Relaxed structures from a DFT study of these cases:
- interstitial S in MoSi2 (I4/mmm)
- off-center S on Mo's site in MoSi2 (I4/mmm)
- S on Si's site in MoSi2 (I4/mmm)

They can include metastable forms and reference structures, such as a clean host or a free molecule. Learned potentials proposed many of the starting structures, and made any amorphous part.

A periodic cell (Mo75SSi149), relaxed in r2SCAN:
225
Lattice="-16.0086 0 0 0 16.0086 0 -8.0043 8.0043 -11.7282" pbc="T T T"
Mo -17.609 14.408 -11.726
Si -22.407 9.61 -10.438
Si -19.208 9.607 -10.44
Si -16.011 9.607 -10.44
Si -12.812 9.61 -10.438
Si -9.605 9.609 -10.442
Si -22.41 12.809 -10.44
Si -19.209 12.808 -10.439
Si -16.01 12.808 -10.439
Si -12.809 12.809 -10.44
Si -9.605 12.808 -10.441
Si -22.41 16.006 -10.44
Si -19.209 16.008 -10.439
Si -16.01 16.008 -10.439
Si -12.809 16.006 -10.44
Si -9.605 16.007 -10.441
Si -22.407 19.205 -10.438
Si -19.208 19.208 -10.44
Si -16.011 19.208 -10.44
Si -12.812 19.205 -10.438
Si -9.605 19.207 -10.442
Si -22.409 22.412 -10.442
Si -19.209 22.412 -10.441
Si -16.01 22.412 -10.441
Si -12.81 22.412 -10.442
Si -9.605 22.412 -10.344
Si -20.809 8.005 -9.106
Si -17.609 8.004 -9.107
Si -14.41 8.005 -9.106
Si -11.213 8.011 -9.102
Si -7.998 8.011 -9.102
Si -20.809 11.208 -9.106
Si -17.609 11.208 -9.106
Si -14.41 11.208 -9.106
Si -11.207 11.208 -9.106
Si -8.004 11.208 -9.106
Si -20.809 14.408 -9.106
Si -17.609 14.408 -9.105
Si -14.41 14.408 -9.106
Si -11.206 14.408 -9.107
Si -8.004 14.408 -9.107
Si -20.809 17.608 -9.106
Si -17.609 17.607 -9.106
Si -14.41 17.608 -9.106
Si -11.207 17.607 -9.106
Si -8.004 17.607 -9.106
Si -20.809 20.811 -9.106
Si -17.609 20.811 -9.107
Si -14.41 20.811 -9.106
Si -11.213 20.805 -9.102
Si -7.998 20.805 -9.102
Mo -19.211 6.403 -7.82
Mo -16.008 6.403 -7.82
Mo -12.805 6.403 -7.824
Mo -9.605 6.403 -7.805
Mo -6.405 6.403 -7.824
Mo -19.21 9.605 -7.818
Mo -16.008 9.605 -7.818
Mo -12.805 9.604 -7.822
Mo -9.605 9.603 -7.824
Mo -6.405 9.604 -7.822
Mo -19.209 12.808 -7.814
Mo -16.01 12.808 -7.814
Mo -12.807 12.807 -7.818
Mo -9.605 12.806 -7.82
Mo -6.403 12.807 -7.818
Mo -19.209 16.007 -7.814
Mo -16.01 16.007 -7.814
Mo -12.807 16.009 -7.818
Mo -9.605 16.009 -7.82
Mo -6.403 16.009 -7.818
Mo -19.21 19.21 -7.818
Mo -16.008 19.21 -7.818
Mo -12.805 19.212 -7.822
Mo -9.605 19.212 -7.824
Mo -6.405 19.212 -7.822
Si -17.609 4.804 -6.532
Si -14.408 4.803 -6.532
Si -11.206 4.803 -6.528
Si -8.004 4.803 -6.528
Si -4.802 4.803 -6.532
Si -17.609 8.003 -6.532
Si -14.408 8.004 -6.532
Si -11.206 8.004 -6.528
Si -8.004 8.004 -6.528
Si -4.802 8.004 -6.532
Si -17.609 11.205 -6.532
Si -14.408 11.206 -6.531
Si -11.206 11.206 -6.532
Si -8.005 11.206 -6.532
Si -4.803 11.206 -6.531
Si -17.609 14.408 -6.519
Si -14.406 14.408 -6.532
Si -11.205 14.408 -6.532
Si -8.006 14.408 -6.532
Si -4.804 14.408 -6.532
Si -17.609 17.611 -6.532
Si -14.408 17.61 -6.531
Si -11.206 17.609 -6.532
Si -8.005 17.609 -6.532
Si -4.803 17.61 -6.531
Si -19.211 6.403 -5.198
Si -16.007 6.403 -5.198
Si -12.806 6.403 -5.198
Si -9.605 6.403 -5.191
Si -6.404 6.403 -5.198
Si -19.212 9.602 -5.2
Si -16.007 9.602 -5.2
Si -12.802 9.6 -5.2
Si -9.605 9.604 -5.198
Si -6.409 9.6 -5.2
Si -19.205 12.812 -5.198
Si -16.014 12.812 -5.198
Si -12.804 12.805 -5.2
Si -9.605 12.806 -5.198
Si -6.406 12.805 -5.2
Si -19.205 16.003 -5.198
Si -16.014 16.003 -5.198
Si -12.804 16.011 -5.2
Si -9.605 16.01 -5.198
Si -6.406 16.011 -5.2
Si -19.212 19.213 -5.2
Si -16.007 19.213 -5.2
Si -12.802 19.215 -5.2
Si -9.605 19.211 -5.198
Si -6.409 19.215 -5.2
Mo -17.609 4.8 -3.909
Mo -14.407 4.803 -3.91
Mo -11.206 4.803 -3.909
Mo -8.004 4.803 -3.909
Mo -4.803 4.803 -3.91
Mo -17.609 8.006 -3.909
Mo -14.407 8.004 -3.91
Mo -11.206 8.004 -3.909
Mo -8.004 8.004 -3.909
Mo -4.803 8.004 -3.91
Mo -17.609 11.211 -3.904
Mo -14.404 11.202 -3.912
Mo -11.206 11.205 -3.91
Mo -8.005 11.205 -3.91
Mo -4.807 11.202 -3.912
Mo -17.609 14.408 -3.88
Mo -14.413 14.408 -3.904
Mo -11.208 14.408 -3.909
Mo -8.002 14.408 -3.909
Mo -4.798 14.408 -3.904
Mo -17.609 17.605 -3.904
Mo -14.404 17.614 -3.912
Mo -11.206 17.61 -3.91
Mo -8.005 17.61 -3.91
Mo -4.807 17.614 -3.912
Si -16.005 3.209 -2.624
Si -12.804 3.204 -2.622
Si -9.605 3.203 -2.622
Si -6.406 3.204 -2.622
Si -3.206 3.209 -2.624
Si -16.007 6.403 -2.623
Si -12.806 6.403 -2.622
Si -9.605 6.403 -2.62
Si -6.405 6.403 -2.622
Si -3.203 6.403 -2.623
Si -16.005 9.598 -2.624
Si -12.804 9.603 -2.622
Si -9.605 9.604 -2.622
Si -6.406 9.603 -2.622
Si -3.206 9.598 -2.624
Si -15.96 12.758 -2.646
Si -12.8 12.803 -2.624
Si -9.605 12.805 -2.623
Si -6.41 12.803 -2.624
Si -3.25 12.758 -2.646
Si -12.8 16.013 -2.624
Si -9.605 16.01 -2.623
Si -6.41 16.013 -2.624
Si -15.96 16.057 -2.646
Si -3.25 16.057 -2.646
Si -14.402 1.606 -1.284
Si -11.204 1.604 -1.288
Si -8.006 1.604 -1.288
Si -4.808 1.606 -1.284
Si -1.601 1.629 -1.292
Si -14.405 4.805 -1.288
Si -11.204 4.804 -1.287
Si -8.006 4.804 -1.287
Si -4.805 4.805 -1.288
Si -1.601 4.806 -1.288
Si -14.405 8.002 -1.288
Si -11.204 8.003 -1.287
Si -8.006 8.003 -1.287
Si -4.805 8.002 -1.288
Si -1.601 8.001 -1.288
Si -14.402 11.2 -1.284
Si -11.204 11.203 -1.288
Si -8.006 11.203 -1.288
Si -4.808 11.2 -1.284
Si -1.601 11.178 -1.292
Si -14.38 14.408 -1.292
Si -11.203 14.408 -1.288
Si -8.008 14.408 -1.288
Si -4.83 14.408 -1.292
S -1.601 14.408 -1.227
Mo -12.813 0.001 0
Mo -9.605 0 -0.001
Mo -6.397 0.001 0
Mo -12.808 3.201 0.001
Mo -9.605 3.202 0.001
Mo -6.402 3.201 0.001
Mo -3.203 3.195 0
Mo 0.001 3.195 0
Mo -12.807 6.403 0.001
Mo -6.404 6.403 0.001
Mo -3.202 6.403 -0.001
Mo 0 6.403 -0.001
Mo -12.808 9.606 0.001
Mo -9.605 9.605 0.001
Mo -6.402 9.606 0.001
Mo -3.203 9.612 0
Mo 0.001 9.612 0
Mo -12.813 12.806 0
Mo -9.605 12.807 -0.001
Mo -6.397 12.806 0
Mo -3.173 12.835 -0.024
Mo -0.028 12.835 -0.024
Mo -3.173 15.98 -0.024
Mo -0.028 15.98 -0.024
